Relaxed structures from a DFT study of Fe on Al's site at the antiphase boundary on (110) in AlAs (F-43m)

They can include metastable forms and reference structures, such as a clean host or a free molecule. Learned potentials proposed many of the starting structures, and made any amorphous part.

A guest at one site (Al107As108Fe, net moment 5 μB), relaxed in r2SCAN:
216
Lattice="0 11.3577 0 -12.0466 0 0 0 0 36.3408" pbc="T T T"
Al -10.039 3.056 0.905
Al -6.023 3.056 0.905
Al -2.008 3.056 0.905
As -8.031 4.475 0.89
As -4.016 4.475 0.89
As 0 4.475 0.89
Al -10.039 8.735 0.905
Al -6.023 8.735 0.905
Al -2.008 8.735 0.905
As -8.031 10.154 0.89
As -4.016 10.154 0.89
As 0 10.154 0.89
Al -8.031 0.219 2.889
Al -4.016 0.219 2.889
Al 0 0.219 2.889
As -10.039 1.636 2.925
As -6.023 1.636 2.925
As -2.008 1.636 2.925
Al -8.031 5.898 2.889
Al -4.016 5.898 2.888
Al 0 5.898 2.889
As -10.039 7.315 2.925
As -6.023 7.315 2.924
As -2.008 7.315 2.925
Al -10.039 3.077 4.93
Al -6.023 3.077 4.93
Al -2.008 3.078 4.93
As -8.031 4.483 4.881
As -4.016 4.483 4.881
As 0 4.483 4.883
Al -10.039 8.756 4.93
Al -6.023 8.756 4.93
Al -2.008 8.756 4.93
As -8.031 10.161 4.882
As -4.016 10.161 4.882
As 0 10.162 4.882
As -10.039 1.544 6.893
As -6.023 1.544 6.893
As -2.008 1.544 6.893
As -10.039 7.222 6.894
As -6.023 7.223 6.893
As -2.008 7.223 6.894
Al -8.031 0.084 6.985
Al -4.016 0.084 6.985
Al 0 0.084 6.985
Al -8.031 5.762 6.985
Al -4.016 5.762 6.985
Al 0 5.764 6.986
Al -8.031 4.175 8.967
Al -4.016 4.175 8.967
Al 0 4.174 8.969
Al -8.031 9.854 8.966
Al -4.016 9.854 8.966
Al 0 9.854 8.967
As -10.039 2.715 9.058
As -6.023 2.715 9.058
As -2.008 2.715 9.058
As -10.039 8.394 9.058
As -6.023 8.394 9.058
As -2.008 8.394 9.058
Al -10.039 1.182 11.023
Al -6.023 1.181 11.022
Al -2.008 1.182 11.023
Al -10.039 6.86 11.022
Al -6.023 6.86 11.021
Al -2.008 6.86 11.022
As -8.031 5.455 11.069
As -4.016 5.455 11.07
As 0 5.456 11.071
As -8.032 11.133 11.069
As -4.015 11.133 11.069
As 0 11.134 11.07
As -10.039 2.624 13.027
As -6.024 2.623 13.026
As -2.008 2.624 13.027
As -10.04 8.302 13.026
As -6.024 8.301 13.026
As -2.008 8.302 13.026
Al -8.032 4.04 13.062
Al -4.016 4.04 13.062
Al 0 4.041 13.069
Al -8.031 9.718 13.062
Al -4.016 9.718 13.062
Al 0 9.719 13.063
Al -10.04 1.205 15.048
Al -6.024 1.203 15.045
Al -2.007 1.205 15.048
Al -10.042 6.878 15.047
Al -6.024 6.88 15.046
Al -2.006 6.878 15.047
As -8.032 5.462 15.06
As -4.015 5.462 15.06
As 0 5.454 15.078
As -8.031 11.142 15.06
As -4.016 11.142 15.06
As 0 11.143 15.061
As -10.051 2.631 17.06
As -6.024 2.622 17.06
As -1.996 2.631 17.06
Al -8.035 4.041 17.06
Al -4.012 4.041 17.06
Fe 0 4.036 17.06
As -10.04 8.301 17.06
As -6.024 8.3 17.06
As -2.008 8.3 17.06
Al -8.032 9.721 17.06
Al -4.016 9.721 17.06
Al -0.001 9.721 17.06
As 0 5.454 19.042
Al -10.04 1.205 19.071
Al -6.024 1.203 19.074
Al -2.007 1.205 19.071
As -8.032 5.462 19.059
As -4.015 5.462 19.059
Al -10.042 6.878 19.073
Al -6.024 6.879 19.074
Al -2.005 6.878 19.073
As -8.031 11.142 19.059
As -4.016 11.142 19.059
As 0 11.143 19.059
As -10.039 2.624 21.092
As -6.024 2.623 21.094
As -2.008 2.624 21.092
Al -8.032 4.04 21.057
Al -4.016 4.04 21.057
Al 0 4.041 21.05
As -10.039 8.302 21.093
As -6.023 8.301 21.093
As -2.008 8.302 21.093
Al -8.031 9.718 21.057
Al -4.016 9.718 21.057
Al 0 9.719 21.056
As -8.031 5.455 23.05
As -4.016 5.455 23.05
As 0 5.456 23.049
As 0 11.134 23.05
Al -10.039 1.182 23.097
Al -6.024 1.181 23.098
Al -2.008 1.182 23.097
Al -10.039 6.86 23.097
Al -6.023 6.86 23.099
Al -2.008 6.86 23.097
As -8.032 11.133 23.05
As -4.015 11.133 23.05
As -10.039 2.715 25.061
As -6.023 2.715 25.062
As -2.008 2.715 25.061
As -10.039 8.394 25.061
As -6.023 8.394 25.062
As -2.008 8.394 25.061
Al -8.031 4.175 25.153
Al -4.016 4.175 25.153
Al 0 4.174 25.151
Al -8.031 9.854 25.153
Al -4.016 9.854 25.153
Al 0 9.854 25.153
Al -8.031 0.084 27.135
Al -4.016 0.084 27.135
Al 0 0.084 27.134
Al -8.031 5.762 27.135
Al -4.016 5.762 27.135
Al 0 5.764 27.133
As -10.039 1.544 27.226
As -6.023 1.544 27.226
As -2.008 1.544 27.226
As -10.039 7.222 27.226
As -6.023 7.223 27.226
As -2.008 7.222 27.226
Al -10.039 3.077 29.189
Al -6.023 3.077 29.19
Al -2.008 3.077 29.189
As -8.031 4.483 29.238
As -4.016 4.483 29.238
As 0 4.483 29.236
Al -10.039 8.756 29.189
Al -6.023 8.756 29.19
Al -2.008 8.756 29.189
As -8.031 10.161 29.238
As -4.016 10.161 29.238
As 0 10.161 29.238
Al -8.031 0.219 31.231
Al -4.016 0.219 31.231
Al 0 0.219 31.231
As -10.039 1.636 31.195
As -6.023 1.636 31.195
As -2.008 1.636 31.195
Al -8.031 5.898 31.231
Al -4.016 5.898 31.231
Al 0 5.898 31.23
As -10.039 7.315 31.195
As -6.023 7.315 31.195
As -2.008 7.315 31.195
Al -10.039 3.056 33.214
Al -6.023 3.056 33.214
Al -2.008 3.056 33.214
As -8.031 4.475 33.23
As -4.016 4.475 33.23
As 0 4.475 33.229
Al -10.039 8.735 33.214
Al -6.023 8.735 33.215
Al -2.008 8.735 33.214
As -8.031 10.154 33.23
As -4.015 10.154 33.23
As 0 10.154 33.229
Al -8.031 0.216 35.23
Al -4.016 0.216 35.23
Al 0 0.216 35.23
As -10.039 1.637 35.23
As -6.023 1.637 35.23
As -2.008 1.637 35.23
Al -8.031 5.895 35.23
Al -4.016 5.895 35.23
Al 0 5.895 35.23
As -10.039 7.316 35.23
As -6.023 7.316 35.23
As -2.008 7.316 35.23
